Relaxed point defects in BaB4Se7 (Pmn21)

Each is one defect in a periodic cell, named by the atoms that it adds and removes. Nearby atoms may have rearranged, and its site needn't be the most stable one. Unless it was free, the lattice is the bulk crystal's, which may come from another functional.

Se in place of one Ba atom (B32Ba7Se57, charge -1, atomic moments summing to 0.7 μB), loosely relaxed in r2SCAN:
96
Lattice="0 -11.8291 0 0 -5.9146 11.4102 -14.1466 0 0" pbc="T T T"
Se -7.085 -10.767 0.028
Se -0.424 -11.418 0.131
Se -10.543 -10.853 0.145
Se -3.65 -10.802 0.148
Se -12.343 -7.704 0.114
Se -1.796 -7.683 0.112
Se -3.668 -4.967 0.133
Se -7.063 -4.763 0.067
Se -10.47 -4.986 0.151
Se -12.385 -1.755 0.172
Se -1.662 -1.541 0.194
B -12.401 -7.91 2.166
B -1.761 -7.876 2.163
B -12.393 -1.973 2.22
B -10.683 -10.787 2.315
B -3.495 -10.761 2.33
B -10.627 -4.914 2.304
B -3.537 -4.88 2.286
B -1.725 -1.925 2.285
Se -1.787 -3.927 2.698
Ba -7.09 -13.002 2.754
Se -12.413 -9.86 2.774
Se -1.805 -9.803 2.84
Ba -7.074 -7.095 2.766
Se -0.003 -6.988 2.825
Se -12.356 -3.96 2.762
Se -10.744 -12.782 3.003
Se -3.41 -12.763 3.016
Se -8.868 -10.134 2.99
Se -5.313 -10.139 2.997
Se -10.733 -6.899 2.98
Se -3.42 -6.861 2.973
Se -8.845 -4.226 2.997
Se -5.315 -4.202 2.991
Se -14.129 -13.075 3.086
B -8.831 -9.889 5.04
B -5.33 -9.878 5.047
B -8.833 -3.984 5.047
B -5.321 -3.97 5.043
B -10.582 -6.953 5.137
B -3.571 -6.934 5.136
B -10.576 -12.871 5.159
B -3.585 -12.85 5.171
Se -8.834 -13.833 5.593
Se -5.324 -13.819 5.596
Ba -14.138 -10.65 5.632
Se -8.846 -7.914 5.6
Se -5.308 -7.898 5.593
Se -7.078 -10.747 5.744
Se -7.072 -4.84 5.741
Ba -0.002 -4.721 5.659
Se -12.374 -7.617 5.823
Se -1.778 -7.596 5.826
Se -10.488 -4.976 5.846
Se -3.658 -4.954 5.833
Se -12.351 -13.542 5.869
Se -1.803 -13.521 5.857
Se -10.477 -10.891 5.855
Se -3.68 -10.873 5.863
B -12.379 -13.804 7.918
B -1.773 -13.778 7.902
B -12.403 -7.876 7.862
B -1.731 -7.854 7.868
B -10.627 -10.813 8.021
B -3.521 -10.788 8.024
B -10.68 -4.858 8.027
B -3.479 -4.825 8.012
Se -12.409 -15.759 8.514
Se -1.759 -15.727 8.492
Ba -7.078 -13.01 8.469
Se 0 -12.887 8.539
Se -12.358 -9.845 8.453
Se -1.794 -9.819 8.474
Ba -7.072 -7.062 8.49
Se -14.136 -7.023 8.561
Se -8.87 -16.042 8.706
Se -5.299 -16.037 8.7
Se -10.72 -12.795 8.714
Se -3.43 -12.774 8.707
Se -8.839 -10.133 8.708
Se -5.317 -10.116 8.703
Se -10.77 -6.852 8.706
Se -3.376 -6.818 8.697
B -5.302 -9.862 10.743
B -8.853 -15.819 10.765
B -5.34 -15.793 10.755
B -8.834 -9.869 10.753
B -3.517 -6.831 10.835
B -10.576 -12.883 10.878
B -3.564 -12.871 10.867
B -10.634 -6.911 10.866
Se -8.821 -13.83 11.304
Se -5.332 -13.803 11.298
Ba -14.09 -10.806 11.331
Se -8.884 -7.892 11.306
Se -5.197 -7.88 11.337

Se in place of one Ba atom (B32Ba7Se57, charge -3, atomic moments summing to 0.6 μB), loosely relaxed in r2SCAN:
96
Lattice="0 -11.8291 0 0 -5.9146 11.4102 -14.1466 0 0" pbc="T T T"
Se -7.08 -10.764 0.033
Se -7.076 -4.773 0.048
Se -3.585 -10.834 0.129
Se -12.314 -7.749 0.095
Se -1.837 -7.714 0.068
Se -3.681 -4.948 0.141
Se -12.383 -1.775 0.147
Se -1.78 -1.793 0.134
Se -10.578 -10.836 0.164
Se -0.041 -10.425 0.187
Se -10.473 -4.947 0.153
B -12.387 -7.919 2.145
B -1.738 -7.918 2.114
B -1.742 -1.96 2.167
B -12.413 -1.944 2.177
B -10.646 -10.767 2.329
B -3.47 -10.786 2.287
B -10.628 -4.879 2.306
B -3.513 -4.898 2.29
Ba -7.057 -13.015 2.722
Ba -7.078 -7.103 2.747
Se -1.76 -9.85 2.775
Se -14.142 -7.013 2.795
Se -12.35 -3.926 2.78
Se -1.792 -3.943 2.771
Se -0.009 -13.008 2.972
Se -10.746 -12.77 2.994
Se -3.407 -12.78 2.973
Se -8.799 -10.168 2.988
Se -5.293 -10.143 2.976
Se -12.256 -9.777 2.968
Se -10.731 -6.863 2.966
Se -3.413 -6.892 2.954
Se -8.827 -4.213 2.996
Se -5.309 -4.227 2.985
B -8.818 -9.895 5.03
B -5.311 -9.889 5.021
B -8.821 -3.98 5.044
B -5.314 -3.984 5.032
B -10.577 -12.862 5.143
B -3.567 -12.864 5.127
B -3.558 -6.952 5.111
B -10.592 -6.949 5.122
Se -8.833 -13.826 5.586
Se -5.309 -13.828 5.578
Ba -0.002 -10.687 5.6
Se -8.85 -7.912 5.583
Se -5.296 -7.911 5.583
Ba -0.011 -4.726 5.661
Se -3.665 -10.887 5.836
Se -7.061 -10.732 5.75
Se -12.386 -7.591 5.841
Se -1.769 -7.607 5.829
Se -10.472 -4.976 5.847
Se -3.663 -4.978 5.834
Se -7.066 -4.835 5.753
Se -12.355 -13.53 5.86
Se -1.796 -13.531 5.85
Se -10.47 -10.887 5.856
B -12.387 -13.788 7.916
B -1.781 -13.79 7.908
B -12.42 -7.841 7.891
B -1.733 -7.844 7.885
B -10.634 -10.799 8.027
B -3.516 -10.792 8.015
B -10.679 -4.862 8.039
B -3.476 -4.854 8.03
Se -12.373 -9.834 8.44
Se -1.779 -9.832 8.441
Se -12.396 -15.744 8.505
Se -1.766 -15.738 8.507
Ba -7.071 -12.999 8.48
Se -0.011 -12.882 8.544
Ba -7.087 -7.056 8.478
Se -0.006 -6.998 8.617
Se -8.876 -16.043 8.734
Se -5.288 -16.047 8.719
Se -10.732 -12.771 8.733
Se -3.435 -12.762 8.716
Se -8.847 -10.116 8.717
Se -5.307 -10.106 8.702
Se -10.768 -6.853 8.719
Se -3.389 -6.847 8.707
B -8.87 -15.822 10.802
B -5.302 -15.828 10.786
B -8.834 -9.828 10.768
B -5.325 -9.826 10.76
B -10.566 -12.844 10.919
B -3.596 -12.836 10.908
B -10.65 -6.918 10.899
B -3.505 -6.919 10.882
Se -8.812 -13.819 11.304
Se -5.346 -13.824 11.3
Se -8.852 -7.847 11.29
Se -5.306 -7.846 11.273
Ba -14.14 -10.784 11.368

Se in place of one B atom (B31Ba8Se57, charge +3), loosely relaxed in r2SCAN:
96
Lattice="0 -11.8291 0 0 -5.9146 11.4102 -14.1466 0 0" pbc="T T T"
Se -7.099 -4.869 0.032
Se -10.493 -10.932 0.145
Se -7.088 -10.712 0.103
Se -1.828 -7.651 0.116
Se -10.536 -4.957 0.105
Se -3.672 -10.892 0.162
Se -3.681 -4.958 0.155
Se -12.394 -1.719 0.152
Se -1.779 -1.701 0.158
B -1.866 -7.9 2.139
Se -12.358 -7.971 2.213
B -12.379 -2.014 2.188
B -1.754 -1.933 2.195
B -10.629 -10.98 2.277
B -3.497 -10.805 2.314
B -3.527 -4.855 2.305
B -10.644 -4.797 2.258
Se -12.553 -10.358 2.672
Ba -6.899 -7.123 2.735
Ba -6.973 -12.905 2.786
Se -1.764 -9.834 2.754
Se -12.407 -3.99 2.758
Se -1.78 -3.914 2.797
Se -0.217 -6.879 2.862
Se -14.108 -12.992 2.962
Se -10.673 -12.929 3.009
Se -3.388 -12.774 3.038
Se -8.984 -10.051 2.996
Se -5.259 -10.095 3.015
Se -3.424 -6.835 3.018
Se -8.857 -4.203 3.043
Se -5.298 -4.172 3.007
Se -10.246 -6.624 3.121
B -8.832 -9.881 5.054
B -5.309 -9.878 5.067
B -5.302 -3.955 5.062
B -8.807 -3.924 5.135
B -10.549 -12.868 5.169
B -3.552 -12.85 5.207
B -10.445 -6.862 5.246
B -3.565 -6.95 5.197
Se -8.784 -13.782 5.605
Se -8.752 -7.911 5.646
Se -5.29 -7.91 5.646
Se -5.282 -13.821 5.653
Se -7.075 -10.769 5.707
Ba -0.053 -10.629 5.707
Se -7.067 -4.844 5.726
Ba -0.001 -4.719 5.74
Se -12.343 -13.537 5.845
Se -10.498 -10.865 5.818
Se -12.282 -7.584 5.763
Se -1.75 -13.523 5.911
Se -3.654 -10.871 5.875
Se -1.762 -7.614 5.852
Se -3.66 -4.967 5.874
Se -10.449 -4.912 5.933
B -12.364 -7.85 7.841
B -12.32 -13.788 7.873
B -1.751 -7.857 7.898
B -1.773 -13.783 7.95
B -10.629 -10.764 7.967
B -3.52 -10.783 8.03
B -3.526 -4.884 8.039
B -10.598 -4.869 8.065
Se -12.372 -9.819 8.411
Se -12.335 -15.742 8.489
Se -1.788 -15.75 8.486
Ba -7.064 -12.98 8.531
Se -1.78 -9.827 8.47
Ba -7.048 -7.079 8.528
Se -14.119 -6.988 8.532
Se -14.076 -12.932 8.613
Se -10.68 -12.755 8.634
Se -8.82 -16.027 8.742
Se -5.313 -16.047 8.722
Se -3.419 -12.766 8.72
Se -8.847 -10.105 8.678
Se -5.308 -10.12 8.71
Se -10.719 -6.871 8.7
Se -3.404 -6.867 8.72
B -8.842 -9.907 10.732
B -8.842 -15.809 10.781
B -5.332 -15.804 10.771
B -10.653 -12.851 10.762
B -5.345 -9.885 10.763
B -3.6 -12.847 10.858
B -10.59 -6.989 10.858
B -3.583 -6.953 10.883
Ba -0.108 -16.654 11.189
Se -12.579 -13.491 11.19
Se -5.32 -13.826 11.313
Ba -0.087 -10.544 11.289
Se -8.863 -7.95 11.343
Se -5.316 -7.912 11.333
Se -8.994 -13.844 11.382

Se in place of one B atom (B31Ba8Se57, charge +1), loosely relaxed in r2SCAN:
96
Lattice="0 -11.8291 0 0 -5.9146 11.4102 -14.1466 0 0" pbc="T T T"
Se -7.074 -4.842 0.029
Se -7.064 -10.754 0.064
Se -1.874 -7.676 0.108
Se -3.678 -4.968 0.142
Se -1.783 -1.715 0.146
Se -10.474 -10.925 0.153
Se -3.664 -10.892 0.156
Se -10.463 -4.965 0.166
Se -12.386 -1.732 0.154
B -1.984 -7.856 2.149
B -12.382 -2.053 2.197
B -1.78 -1.961 2.184
B -10.608 -10.964 2.299
B -3.498 -10.79 2.32
B -3.571 -4.874 2.3
B -10.493 -4.818 2.343
Se -12.478 -7.935 2.401
Se -12.514 -10.371 2.68
Ba -7.03 -12.902 2.798
Se -1.776 -9.801 2.754
Ba -6.982 -7.016 2.809
Se -0.423 -6.741 2.808
Se -12.327 -4.035 2.76
Se -1.832 -3.927 2.781
Se -0.001 -13.065 2.953
Se -10.686 -12.926 3.019
Se -3.408 -12.765 3.015
Se -8.93 -10.091 3.011
Se -5.269 -10.074 3.007
Se -3.593 -6.859 2.995
Se -5.316 -4.124 2.994
Se -8.772 -3.968 3.01
Se -10.17 -6.7 3.108
B -8.813 -9.901 5.075
B -5.311 -9.877 5.066
B -5.309 -3.954 5.056
B -8.76 -3.905 5.085
B -10.553 -12.886 5.191
B -3.561 -12.853 5.18
B -3.592 -6.956 5.171
B -10.402 -6.875 5.181
Se -5.288 -13.817 5.639
Se -8.804 -13.78 5.683
Se -7.052 -10.795 5.717
Ba -0.033 -10.669 5.692
Se -8.744 -7.951 5.695
Se -5.302 -7.919 5.671
Se -12.268 -7.575 5.731
Ba -0.002 -4.724 5.674
Se -10.483 -10.891 5.842
Se -1.778 -7.621 5.823
Se -3.66 -4.972 5.849
Se -7.046 -4.831 5.76
Se -12.359 -13.537 5.865
Se -1.764 -13.523 5.87
Se -3.648 -10.872 5.856
Se -10.408 -4.922 5.881
B -12.371 -7.847 7.809
B -12.376 -13.779 7.904
B -1.771 -13.767 7.913
B -1.758 -7.855 7.872
B -10.633 -10.783 7.997
B -3.52 -10.781 8.013
B -10.597 -4.863 8.027
B -3.518 -4.879 8.017
Se -12.37 -9.809 8.418
Se -12.345 -15.749 8.472
Se -1.784 -15.741 8.46
Ba -7.065 -12.985 8.516
Se -1.782 -9.822 8.463
Ba -7.059 -7.069 8.52
Se -14.127 -6.984 8.505
Se -14.136 -12.921 8.612
Se -8.826 -16.028 8.734
Se -5.302 -16.04 8.707
Se -10.73 -12.766 8.704
Se -3.435 -12.767 8.689
Se -8.842 -10.128 8.686
Se -5.308 -10.116 8.699
Se -10.726 -6.864 8.677
Se -3.406 -6.86 8.704
B -8.823 -9.901 10.735
B -5.328 -9.883 10.749
B -8.816 -15.818 10.78
B -5.321 -15.805 10.759
B -3.62 -12.855 10.827
B -10.591 -6.982 10.848
B -10.568 -12.858 10.868
B -3.578 -6.954 10.869
Ba -0.07 -16.638 11.225
Se -5.34 -13.827 11.299
Ba -0.062 -10.619 11.306
Se -8.855 -7.928 11.306
Se -5.308 -7.912 11.322
Se -8.874 -13.844 11.361
Se -12.432 -13.548 11.384

Se in place of one B atom (B31Ba8Se57, charge +2, atomic moments summing to 0.7 μB), loosely relaxed in r2SCAN:
96
Lattice="0 -11.8291 0 0 -5.9146 11.4102 -14.1466 0 0" pbc="T T T"
Se -7.081 -4.853 0.035
Se -7.066 -10.739 0.079
Se -1.852 -7.669 0.106
Se -10.488 -4.966 0.146
Se -3.681 -4.969 0.147
Se -10.48 -10.926 0.15
Se -3.658 -10.892 0.156
Se -12.39 -1.726 0.153
Se -1.774 -1.714 0.152
B -1.935 -7.869 2.142
B -12.383 -2.038 2.191
B -1.758 -1.955 2.187
B -10.621 -10.97 2.288
B -3.489 -10.79 2.315
Se -12.428 -7.956 2.328
B -3.566 -4.873 2.298
B -10.566 -4.8 2.31
Se -12.543 -10.376 2.668
Ba -6.998 -12.892 2.793
Se -1.759 -9.809 2.757
Ba -6.931 -7.072 2.773
Se -0.336 -6.767 2.804
Se -12.37 -4.014 2.762
Se -1.822 -3.933 2.796
Se -14.127 -13.041 2.968
Se -10.69 -12.925 3.022
Se -3.387 -12.764 3.021
Se -8.961 -10.068 3.006
Se -5.261 -10.087 3.009
Se -3.531 -6.854 2.998
Se -5.32 -4.148 2.999
Se -8.824 -4.041 3.026
Se -10.19 -6.651 3.125
B -8.824 -9.895 5.068
B -5.31 -9.877 5.065
B -5.311 -3.956 5.058
B -8.789 -3.911 5.112
B -10.555 -12.878 5.192
B -3.559 -12.853 5.189
B -3.582 -6.953 5.178
B -10.422 -6.868 5.214
Se -5.29 -13.818 5.637
Se -8.799 -13.78 5.658
Se -7.063 -10.785 5.71
Ba -0.046 -10.665 5.715
Se -8.748 -7.937 5.674
Se -5.299 -7.914 5.657
Se -12.275 -7.578 5.741
Se -7.062 -4.841 5.736
Ba -0.004 -4.722 5.718
Se -10.492 -10.879 5.838
Se -1.773 -7.617 5.829
Se -12.355 -13.538 5.863
Se -1.761 -13.523 5.875
Se -3.652 -10.872 5.863
Se -3.663 -4.97 5.855
Se -10.433 -4.915 5.906
B -12.368 -7.847 7.821
B -12.363 -13.78 7.9
B -1.771 -13.769 7.918
B -1.756 -7.856 7.877
B -10.632 -10.777 7.993
B -3.521 -10.783 8.019
B -10.599 -4.862 8.048
B -3.522 -4.883 8.021
Se -12.371 -9.812 8.417
Se -12.343 -15.744 8.486
Se -1.789 -15.742 8.46
Ba -7.056 -12.984 8.519
Se -1.782 -9.823 8.463
Ba -7.048 -7.072 8.526
Se -14.124 -6.986 8.51
Se -14.122 -12.922 8.61
Se -8.823 -16.025 8.739
Se -5.305 -16.044 8.71
Se -10.717 -12.763 8.686
Se -3.429 -12.768 8.7
Se -8.844 -10.12 8.687
Se -5.309 -10.116 8.701
Se -10.723 -6.865 8.685
Se -3.404 -6.865 8.709
B -8.827 -9.903 10.737
B -8.82 -15.816 10.783
B -5.319 -15.806 10.761
B -10.586 -12.862 10.84
B -3.61 -12.856 10.836
B -5.333 -9.883 10.753
B -10.592 -6.984 10.851
B -3.574 -6.956 10.875
Ba -0.095 -16.647 11.202
Se -5.331 -13.828 11.302
Se -12.47 -13.542 11.323
Ba -0.067 -10.594 11.285
Se -8.856 -7.934 11.315
Se -5.308 -7.911 11.324
Se -8.899 -13.844 11.371

Ba in place of one Se atom (B32Ba9Se55, charge +2, atomic moments summing to 1.1 μB), loosely relaxed in r2SCAN:
96
Lattice="0 -11.8291 0 0 -5.9146 11.4102 -14.1466 0 0" pbc="T T T"
Se -7.073 -4.846 0.04
Se -7.073 -10.719 0.088
Se -10.477 -4.939 0.136
Se -3.669 -4.938 0.136
Se -10.467 -10.924 0.174
Se -3.677 -10.921 0.176
Se -12.346 -7.57 0.247
Se -1.797 -7.568 0.247
Se -12.368 -1.714 0.163
Se -1.777 -1.711 0.164
B -11.816 -8.089 2.082
B -2.331 -8.088 2.081
B -12.411 -1.998 2.205
B -1.737 -1.996 2.206
B -10.581 -10.933 2.332
B -3.564 -10.932 2.333
B -10.578 -4.892 2.283
B -3.568 -4.892 2.283
Ba -7.069 -13.007 2.791
Se -12.29 -9.879 2.757
Se -1.856 -9.876 2.757
Ba -7.067 -7.081 2.798
Se -12.37 -4.018 2.763
Se -1.777 -4.015 2.762
Se 0 -12.96 2.918
Se -10.719 -12.898 3.03
Se -3.429 -12.896 3.032
Se -8.839 -10.175 3.02
Se -5.307 -10.173 3.019
Se -10.501 -6.88 3.002
Se -3.644 -6.878 3.002
Se -8.831 -4.167 3.002
Se -5.316 -4.168 3.002
Ba -0.001 -6.77 3.101
B -8.814 -9.932 5.069
B -5.33 -9.931 5.068
B -8.808 -3.975 5.067
B -5.339 -3.974 5.066
B -10.555 -12.908 5.194
B -3.593 -12.907 5.195
B -10.512 -6.953 5.175
B -3.635 -6.953 5.175
Se -8.821 -13.844 5.654
Se -5.325 -13.844 5.657
Ba -0.001 -10.737 5.662
Se -8.832 -7.962 5.669
Se -5.314 -7.962 5.671
Se -7.073 -4.878 5.746
Se -10.475 -10.913 5.847
Se -3.668 -10.912 5.847
Se -7.071 -10.799 5.768
Se -12.363 -7.578 5.776
Se -1.783 -7.576 5.776
Se -12.362 -13.544 5.898
Se -1.784 -13.542 5.898
Se -10.462 -4.973 5.864
Se -3.685 -4.973 5.865
Ba -0.004 -4.538 6.054
B -12.405 -7.821 7.853
B -1.74 -7.82 7.853
B -12.369 -13.752 7.95
B -1.776 -13.75 7.95
B -10.61 -10.773 7.995
B -3.534 -10.772 7.994
B -10.601 -4.875 8.039
B -3.543 -4.876 8.04
Se -12.367 -9.802 8.38
Se -1.778 -9.801 8.378
Ba -7.068 -12.995 8.525
Ba -7.069 -7.087 8.501
Se -12.298 -15.71 8.587
Se -1.848 -15.708 8.586
Se 0 -6.968 8.562
Se -5.328 -16.053 8.723
Se -8.818 -16.049 8.723
Se 0.001 -12.927 8.659
Se -10.725 -12.738 8.713
Se -3.42 -12.736 8.714
Se -8.832 -10.113 8.699
Se -5.314 -10.114 8.699
Se -10.737 -6.864 8.689
Se -3.409 -6.863 8.691
B -8.81 -9.881 10.75
B -5.336 -9.88 10.749
B -8.824 -15.806 10.771
B -5.322 -15.805 10.772
B -10.57 -12.815 10.844
B -3.576 -12.814 10.844
B -10.567 -6.972 10.868
B -3.579 -6.969 10.87
Ba -0.003 -10.475 11.091
Se -8.866 -13.822 11.325
Se -5.279 -13.822 11.326
Se -8.831 -7.91 11.309
Se -5.315 -7.909 11.309
Ba -0.003 -16.585 11.376

Ba in place of one Se atom (B32Ba9Se55, charge +4), relaxed in r2SCAN:
96
Lattice="0 -11.8291 0 0 -5.9146 11.4102 -14.1466 0 0" pbc="T T T"
Se -7.073 -4.842 0.032
Se -7.072 -10.699 0.091
Se -10.49 -4.913 0.116
Se -3.654 -4.911 0.117
Se -10.473 -10.923 0.167
Se -3.671 -10.923 0.168
Se -12.267 -7.717 0.213
Se -1.874 -7.712 0.215
Se -12.366 -1.73 0.16
Se -1.781 -1.728 0.16
B -11.67 -8.153 2.003
B -2.475 -8.148 2.004
B -10.573 -4.855 2.241
B -3.572 -4.855 2.242
B -12.421 -1.982 2.199
B -1.727 -1.982 2.199
B -10.548 -10.937 2.295
B -3.598 -10.936 2.296
Se -12.323 -9.843 2.75
Ba -7.07 -13.012 2.787
Se -1.824 -9.837 2.752
Ba -7.07 -7.074 2.778
Se -12.366 -4.011 2.762
Se -1.779 -4.01 2.762
Se -0.001 -12.958 2.932
Se -10.739 -12.871 3.032
Se -3.408 -12.87 3.032
Se -8.845 -10.156 3.013
Se -5.302 -10.156 3.013
Se -10.634 -6.848 3.024
Se -3.513 -6.845 3.024
Se -8.833 -4.184 2.991
Se -5.314 -4.185 2.992
Ba -14.144 -6.784 3.149
B -8.819 -9.941 5.071
B -5.327 -9.941 5.07
B -8.817 -3.979 5.062
B -5.329 -3.979 5.062
B -10.562 -12.897 5.21
B -3.585 -12.895 5.21
B -10.5 -6.98 5.259
B -3.648 -6.978 5.261
Se -8.829 -13.847 5.635
Se -5.314 -13.847 5.638
Se -7.072 -10.809 5.748
Ba 0 -10.754 5.73
Se -8.809 -7.963 5.653
Se -5.337 -7.963 5.653
Se -7.073 -4.87 5.726
Se -12.361 -7.59 5.812
Se -1.786 -7.587 5.811
Se -12.364 -13.537 5.92
Se -1.781 -13.533 5.92
Se -10.481 -10.905 5.854
Se -3.663 -10.904 5.854
Se -10.468 -4.979 5.87
Se -3.678 -4.978 5.872
Ba -0.004 -4.509 6.07
B -12.408 -7.833 7.892
B -1.738 -7.831 7.892
B -12.37 -13.75 7.971
B -1.776 -13.748 7.972
B -10.607 -10.767 8.003
B -3.537 -10.766 8.002
B -10.602 -4.882 8.053
B -3.543 -4.881 8.054
Se -12.365 -9.81 8.405
Se -1.78 -9.808 8.402
Ba -7.07 -12.992 8.48
Ba -7.07 -7.076 8.507
Se -12.289 -15.706 8.601
Se -1.858 -15.705 8.602
Se 0 -6.964 8.574
Se -8.82 -16.048 8.725
Se -5.327 -16.049 8.726
Se 0 -12.92 8.701
Se -10.714 -12.738 8.714
Se -3.431 -12.736 8.715
Se -8.827 -10.105 8.687
Se -5.319 -10.107 8.687
Se -10.733 -6.873 8.7
Se -3.414 -6.871 8.701
B -8.8 -9.867 10.733
B -5.346 -9.867 10.733
B -8.82 -15.79 10.768
B -5.325 -15.789 10.769
B -10.531 -12.778 10.829
B -3.613 -12.776 10.829
B -10.563 -6.981 10.871
B -3.585 -6.98 10.872
Ba -0.002 -10.426 11.052
Ba -0.002 -16.668 11.33
Se -8.841 -13.8 11.32
Se -5.301 -13.798 11.32
Se -8.826 -7.906 11.313
Se -5.32 -7.907 11.314

Ba in place of one Se atom (B32Ba9Se55, charge -2), loosely relaxed in r2SCAN:
96
Lattice="0 -11.8291 0 0 -5.9146 11.4102 -14.1466 0 0" pbc="T T T"
Ba -14.035 -4.832 0.022
Se -7.085 -4.796 0.044
Se -7.021 -10.766 0.087
Se -10.444 -10.854 0.191
Se -3.637 -10.884 0.163
Se -1.79 -7.633 0.153
Se -3.664 -4.961 0.158
Se -10.48 -4.861 0.163
Se -1.787 -1.74 0.158
Se -12.391 -1.633 0.181
B -13.097 -8.345 1.704
B -10.678 -4.607 2.119
B -1.819 -7.834 2.212
B -1.787 -1.951 2.212
B -12.474 -1.855 2.231
B -10.617 -10.849 2.327
B -3.513 -10.795 2.341
B -3.497 -4.865 2.329
Se -12.416 -9.971 2.749
Ba -10.494 -7.388 2.672
Se -12.365 -3.837 2.732
Ba -7.102 -13.12 2.777
Se -1.821 -9.805 2.812
Se -0.018 -7.07 2.824
Ba -6.811 -7.049 2.831
Se -1.756 -3.931 2.779
Se -0.095 -12.826 2.889
Se -10.746 -12.807 3.011
Se -3.455 -12.79 3.005
Se -8.779 -10.21 3.023
Se -5.316 -10.153 3.02
Se -3.465 -6.842 3.027
Se -8.876 -4.369 3.029
Se -5.273 -4.155 3.01
B -8.781 -9.906 5.083
B -5.304 -9.917 5.073
B -8.876 -4.042 5.052
B -5.321 -3.983 5.073
B -10.572 -12.872 5.168
B -3.569 -12.886 5.163
B -3.549 -6.955 5.185
B -10.541 -6.928 5.377
Se -8.851 -13.873 5.593
Se -5.306 -13.841 5.64
Se -8.74 -7.925 5.59
Ba -13.953 -4.833 5.581
Se -7.039 -10.821 5.747
Ba -14.128 -10.649 5.674
Se -5.266 -7.944 5.667
Se -7.073 -4.857 5.745
Se -1.779 -13.563 5.831
Se -12.362 -13.533 5.865
Se -10.466 -10.89 5.858
Se -3.646 -10.909 5.861
Se -12.274 -7.695 5.949
Se -1.739 -7.594 5.861
Se -3.655 -4.973 5.862
Se -10.479 -5.038 5.966
B -12.387 -13.766 7.922
B -1.753 -13.783 7.881
B -1.747 -7.851 7.915
B -10.624 -10.788 8.039
B -3.501 -10.802 8.026
B -12.427 -7.884 7.985
B -3.496 -4.876 8.026
B -10.623 -4.811 8.089
Se -1.746 -15.761 8.436
Se -12.396 -15.734 8.486
Ba -7.086 -12.991 8.468
Se -0.018 -12.87 8.544
Se -1.775 -9.83 8.483
Ba -7.125 -7.076 8.466
Se -12.361 -9.862 8.551
Se -5.292 -16.044 8.72
Se -10.691 -12.768 8.71
Se -3.407 -12.785 8.707
Se -8.823 -10.09 8.663
Se -5.298 -10.139 8.709
Se -0.022 -7.004 8.652
Se -3.411 -6.861 8.712
Se -8.831 -16.002 8.787
Se -10.757 -6.827 8.765
B -8.836 -9.835 10.707
B -8.754 -15.79 10.825
B -5.296 -15.805 10.775
B -5.324 -9.882 10.758
B -3.56 -12.858 10.873
B -10.495 -12.811 10.873
B -3.557 -6.952 10.875
B -10.593 -6.916 10.889
Se -8.73 -13.775 11.31
Se -5.3 -13.819 11.302
Se -8.837 -7.872 11.308
Se -5.311 -7.899 11.289
Ba -0.039 -16.516 11.408
Se -12.392 -13.662 11.385

Ba in place of one Se atom (B32Ba9Se55, charge +3, atomic moments summing to 0.5 μB), relaxed in r2SCAN:
96
Lattice="0 -11.8291 0 0 -5.9146 11.4102 -14.1466 0 0" pbc="T T T"
Se -7.072 -4.838 0.038
Se -7.071 -10.701 0.094
Se -10.484 -4.918 0.13
Se -3.661 -4.919 0.133
Se -10.478 -10.922 0.172
Se -3.666 -10.921 0.176
Se -12.303 -7.654 0.245
Se -12.37 -1.73 0.162
Se -1.779 -1.729 0.164
Se -1.828 -7.631 0.25
B -11.677 -8.128 2.032
B -2.45 -8.117 2.042
B -12.418 -2.003 2.205
B -1.732 -2.003 2.206
B -10.567 -10.936 2.316
B -3.574 -10.938 2.322
B -10.57 -4.876 2.269
B -3.576 -4.881 2.272
Ba -7.065 -13.006 2.793
Se -12.302 -9.844 2.756
Se -1.843 -9.845 2.757
Ba -7.067 -7.068 2.801
Se -12.371 -4.034 2.766
Se -1.778 -4.031 2.767
Se 0 -12.97 2.925
Se -10.734 -12.889 3.034
Se -3.419 -12.892 3.035
Se -8.846 -10.166 3.019
Se -5.299 -10.167 3.02
Se -10.499 -6.865 3.008
Se -3.658 -6.869 3.006
Se -8.832 -4.156 2.998
Se -5.316 -4.158 2.999
Ba -0.004 -6.851 3.073
B -8.817 -9.936 5.075
B -5.328 -9.935 5.074
B -8.813 -3.975 5.068
B -5.333 -3.976 5.068
B -10.561 -12.903 5.205
B -3.588 -12.903 5.207
B -10.501 -6.964 5.206
B -3.645 -6.961 5.201
Se -8.828 -13.843 5.649
Se -5.318 -13.846 5.655
Ba -0.007 -10.75 5.702
Se -8.82 -7.965 5.669
Se -5.323 -7.965 5.672
Se -7.073 -4.872 5.733
Se -7.071 -10.805 5.76
Se -12.361 -7.579 5.78
Se -1.786 -7.578 5.778
Se -12.367 -13.54 5.909
Se -1.781 -13.538 5.912
Se -10.48 -10.909 5.853
Se -3.665 -10.909 5.853
Se -10.466 -4.974 5.865
Se -3.679 -4.975 5.866
Ba -0.008 -4.534 6.031
B -12.409 -7.823 7.862
B -1.739 -7.82 7.861
B -12.374 -13.752 7.961
B -1.772 -13.75 7.963
B -10.612 -10.769 8
B -3.533 -10.768 7.999
B -10.603 -4.878 8.044
B -3.542 -4.878 8.045
Se -12.368 -9.8 8.387
Se -1.779 -9.798 8.385
Ba -7.064 -12.989 8.505
Ba -7.066 -7.077 8.499
Se -12.297 -15.709 8.589
Se -1.85 -15.707 8.591
Se -0.001 -6.961 8.562
Se -8.822 -16.048 8.729
Se -5.323 -16.049 8.731
Se 0.001 -12.919 8.684
Se -10.726 -12.737 8.716
Se -3.419 -12.735 8.718
Se -8.831 -10.111 8.694
Se -5.314 -10.111 8.695
Se -10.736 -6.868 8.691
Se -3.411 -6.866 8.691
B -8.805 -9.871 10.741
B -5.34 -9.872 10.742
B -8.825 -15.794 10.774
B -5.318 -15.793 10.775
B -10.55 -12.785 10.836
B -3.588 -12.786 10.839
B -10.569 -6.977 10.87
B -3.579 -6.975 10.871
Ba -0.012 -10.436 11.053
Se -8.856 -13.806 11.323
Se -5.283 -13.805 11.324
Se -8.829 -7.904 11.309
Se -5.317 -7.904 11.31
Ba -0.011 -16.639 11.351
